Relaxed surfaces of Mn3Ga (I4/mmm)

Miller indices refer to the conventional cell with roughly a = 3.9 Å, c = 7.2 Å. A slab's termination, or an adsorbate's site, needn't be the most stable one. Unless it was free, the lattice is the bulk crystal's, which may come from another functional.

A (112) slab (5 Ga and 15 Mn atoms, net moment 19.5 μB), relaxed in r2SCAN:
20
Lattice="4.5891 0 0 0 5.642 0 0 0 23.1802" pbc="T T F"
Mn 2.187 1.418 7.044
Mn 2.187 4.224 7.044
Ga 4.464 2.821 7.081
Mn 4.494 0 7.171
Mn 2.834 2.821 9.334
Ga 2.809 0 9.357
Mn 0.529 1.418 9.369
Mn 0.529 4.224 9.369
Mn 1.121 0 11.59
Mn 3.415 1.414 11.59
Ga 1.121 2.821 11.59
Mn 3.415 4.228 11.59
Ga 4.021 0 13.824
Mn 1.712 1.418 13.811
Mn 3.997 2.821 13.846
Mn 1.712 4.224 13.811
Mn 2.337 0 16.009
Mn 0.055 1.418 16.136
Ga 2.366 2.821 16.099
Mn 0.055 4.224 16.136

A (001) slab (3 Ga and 9 Mn atoms, net moment 11.7 μB), relaxed in r2SCAN with the first 4 atoms held:
12
Lattice="3.9895 0 0 0 3.9895 0 0 0 23.3289" pbc="T T F"
Ga 0 0 10.76
Mn 1.995 1.995 10.76
Mn 1.995 0 12.569
Mn 0 1.995 12.569
Mn 0 0 7.122
Ga 1.995 1.995 7.194
Mn 1.995 0 8.947
Mn 0 1.995 8.947
Ga 1.995 1.995 14.333
Mn 0 0 14.406
Mn 1.995 0 16.169
Mn 0 1.995 16.169

A (100) slab (6 Ga and 18 Mn atoms, net moment 20.6 μB), relaxed in r2SCAN:
24
Lattice="3.9895 0 0 0 7.2391 0 0 0 24.2538" pbc="T T F"
Mn 1.995 1.818 7.143
Mn 1.995 5.421 7.143
Ga 0 3.62 7.201
Mn 0 0 7.299
Mn 1.995 3.62 9.116
Ga 1.995 0 9.179
Mn 0 1.812 9.161
Mn 0 5.427 9.161
Mn 0 0 11.12
Mn 1.995 1.821 11.138
Ga 0 3.62 11.138
Mn 1.995 5.418 11.138
Ga 1.995 0 13.115
Mn 0 1.798 13.116
Mn 1.995 3.62 13.133
Mn 0 5.441 13.116
Mn 0 0 15.138
Mn 1.995 1.808 15.093
Ga 0 3.62 15.075
Mn 1.995 5.431 15.093
Mn 1.995 3.62 16.955
Ga 1.995 0 17.053
Mn 0 1.802 17.11
Mn 0 5.438 17.11

A (111) slab (16 Ga and 48 Mn atoms, net moment 60.8 μB), relaxed in r2SCAN:
64
Lattice="5.642 0 0 0 15.5388 0 0 0 24.7939" pbc="T T F"
Mn 0 0.104 7.174
Ga 2.821 0.015 7.269
Mn 1.419 13.316 7.72
Mn 4.223 13.316 7.72
Mn 1.403 5.613 7.882
Mn 4.239 5.613 7.882
Ga 0 3.324 8.359
Mn 2.821 3.346 8.431
Mn 0 11.113 8.436
Ga 2.821 11.07 8.356
Mn 1.4 8.837 8.963
Mn 4.242 8.837 8.963
Mn 1.412 1.197 9.129
Mn 4.23 1.197 9.129
Mn 0 6.742 9.818
Ga 2.821 6.747 9.811
Ga 0 14.511 9.768
Mn 2.821 14.508 9.784
Mn 1.415 12.305 10.403
Mn 4.227 12.305 10.403
Mn 1.406 4.526 10.46
Mn 4.236 4.526 10.46
Ga 0 10.09 11.024
Mn 2.821 10.095 10.986
Ga 2.821 2.339 11.098
Mn 0 2.37 11.065
Mn 1.408 0.15 11.736
Mn 4.234 0.15 11.736
Mn 1.406 7.948 11.773
Mn 4.236 7.948 11.773
Ga 0 5.736 12.418
Mn 2.821 5.727 12.429
Mn 0 13.484 12.365
Ga 2.821 13.475 12.376
Mn 1.415 11.263 13.021
Mn 4.227 11.263 13.021
Mn 1.413 3.522 13.058
Mn 4.229 3.522 13.058
Ga 0 1.333 13.696
Mn 2.821 1.302 13.729
Mn 0 9.116 13.808
Ga 2.821 9.121 13.77
Mn 1.415 14.685 14.334
Mn 4.227 14.685 14.334
Mn 1.406 6.906 14.391
Mn 4.236 6.906 14.391
Mn 0 4.703 15.01
Ga 2.821 4.7 15.026
Ga 0 12.464 14.983
Mn 2.821 12.469 14.976
Mn 1.409 2.475 15.665
Mn 4.233 2.475 15.665
Mn 1.421 10.374 15.831
Mn 4.221 10.374 15.831
Mn 0 0.326 16.363
Ga 2.821 0.348 16.435
Ga 0 8.141 16.438
Mn 2.821 8.098 16.358
Mn 1.418 13.598 16.912
Mn 4.224 13.598 16.912
Mn 1.402 5.895 17.074
Mn 4.24 5.895 17.074
Ga 0 3.657 17.525
Mn 2.821 3.569 17.62
